Relaxed structures: R-3m KBiS2(10-14) on F-43m VFeSb(110)

2 cells of KBiS2(10-14) on 3 of VFeSb(110), with [1-210] along [1-10]; the film is strained by −1.2% and −1.7% in the plane and +0.7% along its normal. The learned potential PET-MAD placed the film on the substrate, for up to three pairs of terminations. DFT then relaxed up to 6 Å on each side of the interface, with the rest of the substrate held and the rest of the film rigid, and the same atoms of each slab alone.

The interface (14 Bi, 33 Fe, 14 K, 28 S, 33 Sb and 33 V atoms), relaxed in r2SCAN+rVV10:
155
Lattice="4.0576 0 0 0 17.2148 0 0 0 56" pbc="T T F"
Sb 4.057 2.68 7.042
Sb 4.057 8.418 7.042
Sb 4.057 14.156 7.042
Fe 2.029 4.205 7.469
V 4.056 5.588 7.466
Fe 2.029 9.943 7.469
V 4.056 11.326 7.466
Fe 2.029 15.681 7.469
V 4.056 17.064 7.466
Fe 4.056 1.352 9.247
V 2.029 2.849 9.167
Fe 4.056 7.09 9.247
V 2.029 8.587 9.167
Fe 4.056 12.828 9.247
V 2.029 14.325 9.167
Sb 2.027 5.712 9.379
Sb 2.027 11.451 9.379
Sb 2.027 17.189 9.379
Sb 4.056 2.826 11.267
Sb 4.056 8.564 11.267
Sb 4.056 14.302 11.267
Fe 2.026 4.268 11.381
V 0.001 5.696 11.363
Fe 2.026 10.006 11.381
V 0.001 11.435 11.363
Fe 2.026 15.744 11.381
V 0.001 17.173 11.363
Sb 2.029 0 13.343
Fe 0 1.435 13.343
V 2.029 2.869 13.343
Sb 2.029 5.738 13.343
Fe 0 7.173 13.343
V 2.029 8.607 13.343
Sb 2.029 11.477 13.343
Fe 0 12.911 13.343
V 2.029 14.346 13.343
V 0 0 15.372
Sb 0 2.869 15.372
Fe 2.029 4.304 15.372
V 0 5.738 15.372
Sb 0 8.607 15.372
Fe 2.029 10.042 15.372
V 0 11.477 15.372
Sb 0 14.346 15.372
Fe 2.029 15.78 15.372
Sb 2.029 0 17.401
Fe 0 1.435 17.401
V 2.029 2.869 17.401
Sb 2.029 5.738 17.401
Fe 0 7.173 17.401
V 2.029 8.607 17.401
Sb 2.029 11.477 17.401
Fe 0 12.911 17.401
V 2.029 14.346 17.401
V 0 0 19.43
Sb 0 2.869 19.43
Fe 2.029 4.304 19.43
V 0 5.738 19.43
Sb 0 8.607 19.43
Fe 2.029 10.042 19.43
V 0 11.477 19.43
Sb 0 14.346 19.43
Fe 2.029 15.78 19.43
Sb 2.029 0 21.459
Fe 0 1.435 21.459
V 2.029 2.869 21.459
Sb 2.029 5.738 21.459
Fe 0 7.173 21.459
V 2.029 8.607 21.459
Sb 2.029 11.477 21.459
Fe 0 12.911 21.459
V 2.029 14.346 21.459
Fe 2.029 15.759 23.442
V 0 17.195 23.429
Sb 0 2.888 23.459
Fe 2.029 4.319 23.487
V 0 5.747 23.484
Sb 0.001 8.594 23.524
Fe 2.03 10.051 23.481
V 0 11.464 23.477
Sb 0 14.312 23.537
Sb 2.029 0.026 25.384
Fe 0 1.448 25.468
V 2.029 2.897 25.477
Sb 2.029 5.75 25.498
Sb 2.029 11.523 25.477
Fe 0 7.148 25.591
V 2.032 8.633 25.587
V 2.028 14.388 25.622
Fe 0 12.919 25.65
V 0 0.193 27.428
Fe 2.034 10.062 27.422
Fe 2.028 15.886 27.405
Sb 0.001 2.896 27.494
Fe 2.03 4.349 27.535
V 4.056 5.848 27.599
V 4.057 11.449 27.559
Sb 4.057 14.473 27.614
Sb 0.006 8.573 27.656
S 2.029 0.416 28.762
S 2.025 5.872 29.135
S 2.025 11.319 29.215
Bi 2.03 3.366 30.025
Bi 4.051 13.091 30.363
K 2.095 8.489 30.662
K 4.055 17.082 30.933
S 2.023 14.778 31.036
K 1.997 2.091 33.803
S 4.024 4.464 33.776
K 1.998 10.731 33.781
S 4.03 13 33.775
Bi 2.006 14.854 33.835
S 4.027 8.349 33.866
Bi 1.988 6.248 33.962
S 4.026 16.964 33.98
S 1.997 6.357 36.636
S 1.997 14.965 36.636
K 4.026 4.016 36.797
Bi 4.025 8.318 36.795
K 4.026 12.624 36.797
Bi 4.025 16.925 36.795
S 1.997 1.672 36.957
S 1.997 10.28 36.957
S 4.025 8.254 39.646
S 4.025 16.861 39.646
Bi 1.996 1.607 39.805
K 1.997 5.913 39.806
Bi 1.996 10.214 39.805
K 1.997 14.52 39.806
S 4.026 3.568 39.967
S 4.026 12.176 39.967
S 1.997 1.543 42.655
S 1.997 10.15 42.655
Bi 4.025 3.503 42.814
K 4.026 7.809 42.815
Bi 4.025 12.111 42.814
K 4.026 16.416 42.815
S 1.997 5.465 42.976
S 1.997 14.072 42.976
S 4.029 3.424 45.714
S 4.029 12.032 45.714
K 2.002 1.107 45.816
K 2.002 9.714 45.816
Bi 2 5.312 45.943
Bi 2 13.919 45.943
S 4.03 7.369 46.087
S 4.03 15.976 46.087
S 2.001 5.307 48.621
S 2.001 13.915 48.621
Bi 4.021 7.422 48.704
Bi 4.021 16.03 48.704
S 1.999 0.627 48.885
S 1.999 9.234 48.885
K 4.032 2.99 49.008
K 4.032 11.597 49.008

The strained slab of R-3m KBiS2(10-14) alone (14 Bi, 14 K and 28 S atoms), relaxed in r2SCAN+rVV10:
56
Lattice="4.0576 0 0 0 17.2148 0 0 0 32" pbc="T T F"
K 4.023 0.282 6.817
K 4.023 8.889 6.815
S 1.993 2.657 6.933
S 1.994 11.264 6.933
Bi 4.018 4.476 7.13
Bi 4.024 13.084 7.131
S 1.994 6.57 7.201
S 1.994 15.177 7.2
S 4.022 4.52 9.744
S 4.023 13.128 9.745
Bi 1.993 6.582 9.888
Bi 1.993 15.188 9.887
K 1.994 2.18 9.999
K 1.994 10.787 9.999
S 4.022 8.466 10.098
S 4.022 17.074 10.098
S 1.99 6.423 12.839
S 1.99 15.031 12.839
K 4.019 4.082 12.999
Bi 4.019 8.384 12.998
K 4.019 12.69 12.999
Bi 4.019 16.991 12.998
S 1.991 1.738 13.16
S 1.991 10.345 13.16
S 4.019 8.32 15.848
S 4.019 16.927 15.848
Bi 1.99 1.673 16.007
K 1.99 5.978 16.009
Bi 1.99 10.28 16.007
K 1.99 14.586 16.009
S 4.019 3.634 16.169
S 4.019 12.242 16.169
S 1.99 1.609 18.858
S 1.99 10.216 18.858
Bi 4.019 3.569 19.017
K 4.019 7.875 19.018
Bi 4.019 12.177 19.017
K 4.019 16.482 19.018
S 1.991 5.531 19.179
S 1.991 14.138 19.179
S 4.022 3.49 21.917
S 4.022 12.098 21.917
K 1.996 1.172 22.018
K 1.996 9.78 22.018
Bi 1.994 5.378 22.146
Bi 1.994 13.985 22.146
S 4.024 7.435 22.29
S 4.024 16.042 22.29
S 1.994 5.373 24.824
S 1.994 13.981 24.824
Bi 4.015 7.488 24.906
Bi 4.015 16.096 24.906
S 1.992 0.693 25.088
S 1.992 9.3 25.088
K 4.026 3.056 25.21
K 4.026 11.663 25.21
